Relaxed surfaces of CoRu3 (P-6m2)

Miller indices refer to the conventional cell with roughly a = 2.7 Å, c = 8.3 Å. A slab's termination, or an adsorbate's site, needn't be the most stable one. Unless it was free, the lattice is the bulk crystal's, which may come from another functional.

A (10-12) slab (6 Co and 18 Ru atoms, net moment 10.9 μB), relaxed in r2SCAN with the first 8 atoms held:
24
Lattice="2.6772 0 0 0 9.5398 0 0 0 24.904" pbc="T T F"
Ru 0 3.99 11.293
Ru 1.339 8.704 11.262
Ru 0 1.389 11.615
Co 1.339 6.159 11.615
Ru 1.339 2.863 13.319
Ru 0 7.577 13.289
Ru 1.339 0.262 13.642
Co 0 5.032 13.642
Ru 1.339 1.398 7.287
Ru 0 6.21 7.269
Ru 0 3.62 7.555
Co 1.339 8.252 7.783
Ru 0 0.298 9.226
Ru 1.339 5.098 9.235
Ru 1.339 2.52 9.547
Co 0 7.222 9.65
Ru 0 1.705 15.361
Ru 1.339 6.458 15.361
Co 1.339 3.931 15.599
Ru 0 8.67 15.717
Ru 0 5.351 17.316
Ru 1.339 0.641 17.358
Co 0 2.917 17.505
Ru 1.339 7.517 17.65

A (10-10) slab (5 Co and 15 Ru atoms, net moment 10.7 μB), relaxed in r2SCAN with the first 8 atoms held:
20
Lattice="2.6772 0 0 0 8.337 0 0 0 24.4668" pbc="T T F"
Ru 0 2.053 10.301
Ru 0 6.284 10.301
Co 0 0 11.847
Ru 0 4.169 11.847
Ru 1.339 2.053 12.62
Ru 1.339 6.284 12.62
Co 1.339 0 14.165
Ru 1.339 4.169 14.165
Ru 0 4.169 7.245
Co 0 0 7.632
Ru 1.339 2.094 8
Ru 1.339 6.243 8
Ru 1.339 4.169 9.516
Co 1.339 0 9.655
Ru 0 2.074 14.96
Ru 0 6.263 14.96
Co 0 0 16.349
Ru 0 4.169 16.507
Ru 1.339 2.051 17.177
Ru 1.339 6.286 17.177

A (0001) slab (2 Co and 6 Ru atoms, net moment 3.8 μB), relaxed in r2SCAN with the first 4 atoms held:
8
Lattice="2.6772 0 0 -1.3386 2.3185 0 0 0 29.0415" pbc="T T F"
Ru 0 0 11.379
Ru 0 1.546 13.494
Co 0 0 15.547
Ru 0 1.546 17.6
Co 0 0 7.267
Ru 0 1.546 9.259
Ru 0 0 19.718
Ru 0 1.546 21.778

A (11-24) slab (10 Co and 30 Ru atoms, net moment 18.8 μB), relaxed in r2SCAN:
40
Lattice="4.637 0 0 0 9.9083 0 0 0 24.591" pbc="T T F"
Ru 1.556 1.677 7.314
Ru 2.284 4.23 7.31
Ru 1.475 6.662 7.319
Co 2.52 8.895 7.572
Ru 3.885 1.014 8.31
Ru 4.607 3.527 8.29
Ru 3.846 6.009 8.287
Co 0.082 8.356 8.488
Ru 2.315 2.766 9.45
Ru 1.535 0.272 9.481
Ru 1.517 5.254 9.481
Co 2.339 7.639 9.599
Ru 4.617 2.073 10.573
Ru 3.847 4.573 10.589
Co 4.628 6.996 10.616
Ru 3.849 9.489 10.595
Ru 2.296 1.336 11.741
Ru 1.526 3.825 11.739
Co 2.301 6.263 11.755
Ru 1.528 8.743 11.753
Ru 3.847 3.117 12.838
Co 4.62 5.596 12.836
Ru 4.614 0.616 12.85
Ru 3.845 8.035 12.852
Ru 1.531 2.371 13.996
Co 2.31 4.864 13.975
Ru 1.529 7.287 14.002
Ru 2.299 9.787 14.018
Co 0.02 4.22 14.992
Ru 3.853 1.68 15.11
Ru 3.835 6.606 15.11
Ru 4.633 9.094 15.141
Co 2.4 3.503 16.102
Ru 1.567 0.938 16.281
Ru 1.527 5.851 16.304
Ru 2.288 8.333 16.301
Co 0.201 2.965 17.019
Ru 3.874 0.274 17.277
Ru 3.793 5.198 17.272
Ru 4.602 7.63 17.281

A (20-23) slab (10 Co and 30 Ru atoms, net moment 19 μB), relaxed in r2SCAN with the first 16 atoms held:
40
Lattice="2.6772 0 0 1.3386 18.0666 0 0 0 24.6853" pbc="T T F"
Ru 1.339 9.291 10.42
Ru 2.677 11.542 10.521
Ru 2.677 4.61 10.979
Co 1.339 6.802 11.056
Ru 2.677 17.878 11.49
Ru 2.677 2.062 11.591
Ru 1.339 13.197 12.049
Co 2.677 15.389 12.126
Ru 2.677 8.399 12.559
Ru 1.339 10.649 12.661
Ru 1.339 3.717 13.119
Co 2.677 5.909 13.196
Ru 1.339 16.986 13.629
Ru 1.339 1.169 13.731
Ru 2.677 12.304 14.189
Co 1.339 14.496 14.266
Ru 1.339 1.554 7.309
Ru 2.677 3.779 7.339
Ru 1.339 14.942 7.807
Co 2.677 17.032 8.079
Ru 2.677 10.189 8.381
Ru 1.339 12.415 8.393
Ru 1.339 5.457 8.826
Co 2.677 7.589 9.104
Ru 2.677 0.694 9.351
Ru 1.339 2.943 9.414
Ru 2.677 14.071 9.887
Co 1.339 16.225 10.059
Ru 1.339 7.533 14.743
Ru 2.677 9.779 14.849
Ru 2.677 2.811 15.265
Co 1.339 5.047 15.255
Ru 2.677 16.142 15.737
Ru 2.677 0.278 15.897
Co 2.677 13.726 16.209
Ru 1.339 11.462 16.305
Ru 2.677 6.662 16.815
Ru 1.339 8.852 16.893
Ru 1.339 1.987 17.31
Co 2.677 4.256 17.254

A (20-25) slab (11 Co and 33 Ru atoms, net moment 20.7 μB), relaxed in r2SCAN with the first 16 atoms held:
44
Lattice="2.6772 0 0 1.3386 20.3079 0 0 0 24.5114" pbc="T T F"
Ru 1.339 11.591 10.639
Ru 1.339 14.211 10.578
Ru 2.677 18.905 11.017
Co 2.677 16.337 11.115
Ru 2.677 3.395 11.529
Ru 2.677 0.776 11.591
Ru 1.339 8.089 11.969
Co 1.339 5.522 12.066
Ru 2.677 10.268 12.542
Ru 2.677 12.888 12.481
Ru 1.339 17.582 12.921
Co 1.339 15.014 13.018
Ru 1.339 2.072 13.433
Ru 2.677 19.76 13.494
Ru 2.677 6.766 13.873
Co 2.677 4.198 13.97
Ru 1.339 1.262 7.28
Ru 2.677 3.414 7.786
Ru 2.677 6.018 7.756
Co 2.677 18.561 7.799
Ru 1.339 10.733 8.256
Co 1.339 8.008 8.448
Ru 2.677 15.472 8.665
Ru 2.677 12.907 8.758
Ru 1.339 20.245 9.077
Co 1.339 17.46 9.363
Ru 1.339 2.115 9.649
Ru 1.339 4.723 9.603
Ru 2.677 9.424 10.055
Co 2.677 6.795 10.205
Ru 1.339 11.524 14.398
Ru 1.339 8.928 14.491
Co 2.677 13.712 14.859
Ru 2.677 16.241 14.862
Ru 2.677 0.727 15.381
Ru 1.339 18.427 15.434
Co 1.339 2.996 15.732
Ru 1.339 5.457 15.75
Ru 2.677 7.577 16.276
Ru 2.677 10.259 16.275
Co 1.339 12.511 16.649
Ru 1.339 14.95 16.71
Ru 2.677 17.071 17.232
Ru 2.677 19.718 17.169

A (20-23) slab (10 Co and 30 Ru atoms, net moment 19.6 μB), relaxed in r2SCAN with the first 16 atoms held:
40
Lattice="2.6772 0 0 1.3386 18.0666 0 0 0 24.6609" pbc="T T F"
Ru 1.339 13.197 10.42
Co 2.677 15.389 10.497
Ru 2.677 8.399 10.93
Ru 1.339 10.649 11.032
Ru 1.339 3.717 11.49
Co 2.677 5.909 11.567
Ru 1.339 16.986 12
Ru 1.339 1.169 12.101
Ru 2.677 12.304 12.559
Co 1.339 14.496 12.636
Ru 1.339 7.506 13.07
Ru 2.677 9.756 13.171
Ru 2.677 2.825 13.629
Co 1.339 5.017 13.706
Ru 2.677 16.093 14.14
Ru 2.677 0.277 14.241
Ru 1.339 5.425 7.242
Co 2.677 7.486 7.741
Ru 2.677 0.682 7.793
Ru 1.339 2.908 7.806
Ru 2.677 14.066 8.311
Co 1.339 16.161 8.546
Ru 1.339 9.341 8.816
Ru 2.677 11.566 8.905
Ru 2.677 4.55 9.325
Co 1.339 6.69 9.557
Ru 2.677 17.884 9.839
Ru 2.677 2.048 9.925
Ru 1.339 11.378 14.723
Co 2.677 13.619 14.714
Ru 2.677 6.623 15.235
Ru 1.339 8.863 15.363
Ru 1.339 1.959 15.735
Co 2.677 4.148 15.734
Ru 1.339 15.22 16.229
Ru 2.677 17.415 16.298
Co 1.339 12.821 16.713
Ru 2.677 10.538 16.827
Ru 1.339 5.701 17.275
Ru 2.677 7.9 17.383

A (20-25) slab (11 Co and 33 Ru atoms, net moment 21 μB), relaxed in r2SCAN with the first 18 atoms held:
44
Lattice="2.6772 0 0 1.3386 20.3079 0 0 0 24.9512" pbc="T T F"
Ru 1.339 17.582 10.505
Co 1.339 15.014 10.603
Ru 1.339 2.072 11.017
Ru 2.677 19.76 11.078
Ru 2.677 6.766 11.457
Co 2.677 4.198 11.554
Ru 1.339 8.944 12.03
Ru 1.339 11.564 11.969
Ru 2.677 16.258 12.409
Co 2.677 13.691 12.506
Ru 2.677 0.748 12.921
Ru 1.339 18.437 12.982
Ru 1.339 5.442 13.361
Co 1.339 2.875 13.458
Ru 2.677 7.621 13.934
Ru 2.677 10.241 13.873
Ru 1.339 14.935 14.312
Co 1.339 12.367 14.41
Ru 1.339 4.646 7.338
Ru 2.677 9.406 7.733
Co 2.677 6.64 7.993
Ru 1.339 11.589 8.228
Ru 1.339 14.188 8.189
Ru 2.677 18.899 8.704
Co 2.677 16.197 8.859
Ru 2.677 3.358 9.047
Ru 2.677 0.793 9.196
Ru 1.339 8.111 9.545
Co 1.339 5.419 9.754
Ru 2.677 12.903 10.043
Ru 2.677 10.289 10.093
Ru 2.677 19.698 14.833
Ru 2.677 17.102 14.933
Co 2.677 1.603 15.3
Ru 2.677 4.148 15.289
Ru 1.339 8.923 15.736
Ru 1.339 6.29 15.885
Co 2.677 11.177 16.154
Ru 2.677 13.634 16.186
Ru 1.339 15.753 16.714
Ru 1.339 18.441 16.716
Co 1.339 0.381 17.078
Ru 1.339 2.831 17.123
Ru 2.677 4.951 17.631

A (30-31) slab (14 Co and 42 Ru atoms, net moment 29.6 μB), relaxed in r2SCAN with the first 22 atoms held:
56
Lattice="2.6772 0 0 1.3386 25.1183 0 0 0 25.3887" pbc="T T F"
Co 1.339 16.389 10.673
Ru 2.677 10.06 10.862
Ru 1.339 20.54 11.058
Ru 2.677 14.274 11.253
Co 1.339 24.69 11.442
Ru 2.677 18.361 11.632
Ru 2.677 3.723 11.827
Ru 2.677 22.575 12.022
Co 2.677 7.873 12.212
Ru 1.339 1.544 12.401
Ru 2.677 12.024 12.597
Ru 1.339 5.758 12.792
Co 2.677 16.175 12.981
Ru 1.339 9.846 13.171
Ru 2.677 20.326 13.366
Ru 1.339 14.06 13.562
Co 2.677 24.476 13.751
Ru 1.339 18.147 13.94
Ru 1.339 3.509 14.136
Ru 1.339 22.361 14.331
Co 1.339 7.659 14.521
Ru 2.677 1.33 14.71
Ru 2.677 4.091 7.24
Ru 1.339 1.961 7.868
Co 2.677 8.24 8.029
Ru 2.677 12.44 8.019
Ru 1.339 6.114 8.176
Ru 1.339 10.3 8.579
Co 2.677 16.573 8.681
Ru 2.677 20.752 8.789
Ru 1.339 14.446 8.94
Ru 1.339 18.617 9.336
Co 2.677 24.854 9.327
Ru 1.339 3.89 9.478
Ru 1.339 22.754 9.726
Co 1.339 8.056 10.036
Ru 2.677 1.743 10.082
Ru 1.339 12.243 10.277
Ru 2.677 5.935 10.464
Ru 1.339 11.813 14.933
Ru 2.677 5.52 15.118
Co 1.339 15.971 15.207
Ru 2.677 9.651 15.511
Ru 1.339 20.135 15.694
Ru 2.677 13.833 15.896
Co 1.339 24.28 15.926
Ru 2.677 17.986 16.195
Ru 2.677 3.285 16.456
Ru 2.677 22.181 16.555
Co 2.677 7.455 16.695
Ru 1.339 1.117 16.931
Ru 1.339 5.332 17.326
Ru 2.677 11.59 17.25
Co 2.677 15.815 17.342
Ru 1.339 9.417 17.716
Ru 1.339 13.645 18.088

A (10-11) slab (5 Co and 15 Ru atoms, net moment 9.8 μB), relaxed in r2SCAN with the first 8 atoms held:
20
Lattice="2.6772 0 0 1.3386 8.6534 0 0 0 24.6664" pbc="T T F"
Co 1.339 7.411 10.561
Ru 2.677 5.226 10.755
Ru 2.677 2.774 11.677
Ru 1.339 0.528 11.855
Co 2.677 6.79 12.794
Ru 1.339 4.605 12.989
Ru 1.339 2.153 13.911
Ru 1.339 8.56 14.089
Ru 2.677 3.976 7.241
Ru 1.339 1.769 7.477
Ru 1.339 5.809 8.515
Co 2.677 7.955 8.519
Ru 1.339 3.386 9.409
Ru 2.677 1.15 9.607
Co 1.339 6.196 14.943
Ru 2.677 3.972 15.233
Ru 2.677 1.538 16.169
Ru 2.677 7.995 16.283
Co 2.677 5.658 17.017
Ru 1.339 3.411 17.363

A (10-15) slab (8 Co and 24 Ru atoms, net moment 16 μB), relaxed in r2SCAN with the first 12 atoms held:
32
Lattice="2.6772 0 0 1.3386 14.279 0 0 0 25.1624" pbc="T T F"
Ru 1.339 3.042 10.646
Ru 1.339 12.948 11.184
Ru 1.339 9.203 11.271
Co 2.677 4.868 11.861
Ru 2.677 1.16 11.999
Ru 2.677 11.066 12.538
Ru 2.677 7.321 12.625
Co 1.339 2.985 13.214
Ru 2.677 13.556 13.353
Ru 1.339 9.184 13.891
Ru 1.339 5.439 13.978
Co 2.677 1.103 14.568
Ru 1.339 0.58 7.31
Ru 1.339 6.708 7.994
Co 1.339 9.907 8.156
Ru 2.677 2.463 8.51
Ru 1.339 13.022 8.573
Ru 2.677 4.928 9.198
Co 2.677 8.338 9.278
Ru 1.339 0.564 9.792
Ru 2.677 11.085 9.899
Co 1.339 6.59 10.57
Ru 1.339 11.679 14.657
Ru 2.677 7.282 15.242
Ru 2.677 3.537 15.363
Co 2.677 13.596 15.935
Ru 2.677 9.758 16.111
Ru 1.339 5.364 16.628
Ru 1.339 1.676 16.67
Co 1.339 11.796 17.033
Ru 1.339 7.893 17.312
Ru 2.677 3.523 17.835

A (30-31) slab (14 Co and 42 Ru atoms, net moment 30.3 μB), relaxed in r2SCAN with the first 22 atoms held:
56
Lattice="2.6772 0 0 1.3386 25.1183 0 0 0 25.3829" pbc="T T F"
Ru 1.339 12.238 10.673
Ru 2.677 5.972 10.868
Co 1.339 16.389 11.058
Ru 2.677 10.06 11.247
Ru 1.339 20.54 11.442
Ru 2.677 14.274 11.638
Co 1.339 24.69 11.827
Ru 2.677 18.361 12.017
Ru 2.677 3.723 12.212
Ru 2.677 22.575 12.407
Co 2.677 7.873 12.597
Ru 1.339 1.544 12.786
Ru 2.677 12.024 12.981
Ru 1.339 5.758 13.177
Co 2.677 16.175 13.366
Ru 1.339 9.846 13.556
Ru 2.677 20.326 13.751
Ru 1.339 14.06 13.946
Co 2.677 24.476 14.136
Ru 1.339 18.147 14.325
Ru 1.339 3.509 14.521
Ru 1.339 22.361 14.716
Ru 2.677 4.152 7.626
Co 1.339 25.054 7.689
Ru 2.677 22.947 7.84
Ru 1.339 2.01 8.181
Co 2.677 8.264 8.403
Ru 2.677 12.444 8.401
Ru 1.339 6.146 8.569
Ru 1.339 10.313 8.965
Co 2.677 16.565 9.072
Ru 2.677 20.745 9.128
Ru 1.339 14.441 9.326
Ru 1.339 18.62 9.708
Co 2.677 24.846 9.67
Ru 1.339 3.942 9.882
Ru 1.339 22.742 10.103
Co 1.339 8.077 10.417
Ru 2.677 1.776 10.459
Co 1.339 7.668 14.887
Ru 2.677 1.353 15.115
Ru 1.339 11.86 15.329
Ru 2.677 5.525 15.498
Co 1.339 15.973 15.559
Ru 2.677 9.682 15.878
Ru 1.339 20.115 16.067
Ru 2.677 13.897 16.236
Co 1.339 24.278 16.31
Ru 2.677 17.938 16.549
Ru 2.677 3.294 16.851
Ru 2.677 22.157 16.933
Co 2.677 7.467 17.056
Ru 1.339 1.126 17.323
Ru 2.677 11.538 17.546
Ru 1.339 5.351 17.705
Ru 1.339 9.405 18.094
